Relaxed structures from a DFT study of a free-standing (100) film of 6 cation layers cut from θ (C2/m) Al2O3; indexed on a 11.8 × 2.9 × 5.6 Å cell, 2×1 cell, with 2 HF taken up on each face per 33 Å² cell

They can include metastable forms, forms that only their symmetry keeps from distorting, and reference structures, such as a clean host or a free molecule. Many lattices were held, and may come from another functional. Learned potentials proposed many of the starting structures, and made any amorphous part.

A film (24 Al, 4 F, 4 H and 36 O atoms), relaxed in r2SCAN+rVV10:
68
Lattice="5.8074 0 0 0 5.6099 0 0 0 33.8" pbc="T T F"
H 3.194 1.975 7.015
H 1.712 2.589 7.277
F 0.176 2.577 7.549
O 2.694 2.663 7.467
F 1.458 1.196 9.305
O 4.322 1.515 9.274
Al 5.702 2.805 9.267
O 4.349 4.06 9.276
Al 2.998 2.82 9.35
O 1.454 3.843 9.376
Al 4.346 5.598 10.125
Al 1.444 5.332 10.262
O 5.779 5.536 11.146
O 2.896 2.644 11.221
O 5.799 2.641 11.194
O 2.916 5.53 11.151
Al 1.436 2.668 12.189
Al 4.355 2.68 12.196
O 1.441 4.232 13.001
O 4.35 4.219 13.046
Al 2.904 5.403 13.004
Al 5.79 5.407 13.004
O 1.441 1.158 13.16
O 4.349 1.16 13.164
O 2.892 5.583 14.917
O 5.801 5.584 14.919
Al 1.443 1.333 15.087
Al 4.347 1.337 15.089
O 2.893 2.508 15.06
O 5.801 2.509 15.059
Al 2.895 4.062 15.87
Al 5.798 4.063 15.869
O 4.347 4.115 16.85
O 1.443 4.115 16.851
O 1.443 1.2 16.951
O 4.346 1.201 16.95
Al 2.894 1.253 17.932
Al 5.798 1.254 17.931
O 2.897 2.806 18.741
O 5.797 2.807 18.741
Al 1.443 3.978 18.712
Al 4.346 3.982 18.714
O 2.897 5.341 18.882
O 5.795 5.342 18.884
O 1.444 4.155 20.638
O 4.344 4.157 20.641
O 1.445 1.096 20.755
O 4.343 1.084 20.8
Al 2.886 5.518 20.797
Al 5.806 5.522 20.796
Al 1.45 2.635 21.605
Al 4.338 2.647 21.612
O 2.893 2.675 22.607
O 5.798 2.671 22.581
O 0.01 5.395 22.65
O 2.873 5.389 22.655
Al 4.345 5.593 23.54
Al 1.44 5.327 23.676
O 4.356 1.472 24.426
O 1.443 1.254 24.525
Al 0.092 2.494 24.451
Al 2.796 2.509 24.535
O 1.416 3.8 24.527
F 4.359 4.119 24.497
F 3.077 2.738 26.252
O 5.596 2.654 26.334
H 4.613 2.727 26.524
H 0.287 3.344 26.785

A film (24 Al, 4 F, 4 H and 36 O atoms), relaxed in r2SCAN+rVV10:
68
Lattice="5.8074 0 0 0 5.6099 0 0 0 33.7" pbc="T T F"
H 2.604 1.972 6.978
H 4.086 2.588 7.24
O 3.103 2.661 7.429
F 5.622 2.576 7.512
O 1.474 1.515 9.237
Al 0.096 2.806 9.229
O 1.449 4.06 9.239
F 4.337 1.198 9.268
Al 2.8 2.82 9.312
O 4.343 3.844 9.337
Al 1.45 5.598 10.087
Al 4.352 5.332 10.223
O 0.017 5.536 11.107
O 2.881 5.53 11.113
O 2.901 2.645 11.183
O 5.804 2.641 11.156
Al 1.441 2.681 12.157
Al 4.36 2.669 12.152
O 1.446 4.219 13.007
O 4.355 4.232 12.963
Al 0.006 5.407 12.964
Al 2.892 5.403 12.965
O 1.446 1.159 13.123
O 4.354 1.157 13.12
O 2.902 5.584 14.876
O 5.802 5.585 14.878
Al 1.448 1.337 15.047
Al 4.352 1.333 15.046
O 2.902 2.508 15.016
O 5.802 2.509 15.016
Al 2.9 4.061 15.825
Al 5.803 4.062 15.825
O 1.448 4.113 16.805
O 4.352 4.114 16.805
O 1.448 1.202 16.908
O 4.352 1.201 16.908
Al 2.9 1.253 17.888
Al 5.803 1.254 17.889
O 2.901 2.807 18.697
O 5.802 2.808 18.698
Al 1.448 3.978 18.665
Al 4.351 3.982 18.666
O 2.9 5.337 18.831
O 5.803 5.338 18.833
O 1.451 4.161 20.592
O 4.348 4.16 20.603
O 1.45 1.101 20.703
O 4.35 1.088 20.703
Al 0.003 5.528 20.741
Al 2.893 5.527 20.742
Al 4.344 2.625 21.547
Al 1.455 2.641 21.556
O 5.798 2.663 22.524
O 2.905 2.657 22.552
O 0.013 5.428 22.595
O 2.883 5.434 22.601
Al 4.352 5.282 23.499
Al 1.446 5.543 23.613
F 4.369 1.169 24.41
O 1.422 1.477 24.434
Al 0.096 2.787 24.4
O 4.361 3.809 24.411
Al 2.801 2.772 24.484
O 1.447 4.024 24.5
F 3.077 2.491 26.194
O 5.604 2.58 26.281
H 4.623 2.502 26.47
H 0.299 1.888 26.722

A film (24 Al, 4 F, 4 H and 36 O atoms), relaxed in r2SCAN+rVV10:
68
Lattice="5.8074 0 0 0 5.6099 0 0 0 33.9" pbc="T T F"
H 3.193 1.968 6.998
H 1.711 2.583 7.261
F 0.176 2.571 7.533
O 2.694 2.656 7.45
F 1.459 1.191 9.288
O 4.323 1.51 9.258
Al 2.998 2.815 9.332
Al 5.703 2.8 9.251
O 4.349 4.055 9.26
O 1.455 3.838 9.359
Al 4.347 5.593 10.109
Al 1.445 5.326 10.245
O 2.916 5.525 11.135
O 5.78 5.531 11.129
O 2.897 2.64 11.204
O 5.8 2.636 11.178
Al 1.437 2.664 12.173
Al 4.356 2.676 12.179
O 1.442 4.227 12.985
O 4.351 4.215 13.029
Al 2.905 5.399 12.987
Al 5.791 5.402 12.986
O 1.443 1.153 13.141
O 4.35 1.155 13.145
O 2.894 5.58 14.898
O 5.803 5.581 14.9
O 2.895 2.504 15.038
O 5.802 2.505 15.038
Al 1.444 1.33 15.067
Al 4.349 1.334 15.069
Al 2.896 4.058 15.847
Al 5.8 4.059 15.847
O 1.444 4.11 16.828
O 4.348 4.111 16.827
O 1.444 1.198 16.93
O 4.348 1.198 16.929
Al 2.896 1.25 17.91
Al 5.8 1.251 17.91
O 2.898 2.803 18.719
O 5.798 2.805 18.719
Al 1.445 3.976 18.688
Al 4.347 3.98 18.689
O 2.898 5.337 18.857
O 5.798 5.338 18.858
O 1.447 4.154 20.612
O 4.344 4.155 20.615
O 1.447 1.093 20.729
O 4.346 1.079 20.767
Al 0.002 5.519 20.769
Al 2.888 5.515 20.773
Al 1.45 2.633 21.577
Al 4.337 2.641 21.578
O 5.796 2.671 22.547
O 2.895 2.664 22.574
O 0.015 5.393 22.621
O 2.881 5.39 22.636
Al 4.356 5.586 23.517
Al 1.443 5.333 23.651
O 4.354 1.47 24.392
Al 0.077 2.531 24.418
O 1.416 1.258 24.514
Al 2.786 2.495 24.502
O 1.437 3.797 24.475
F 4.396 4.096 24.47
F 3.058 2.671 26.229
O 5.588 2.766 26.311
H 4.624 2.619 26.529
H 0.366 2.282 26.902
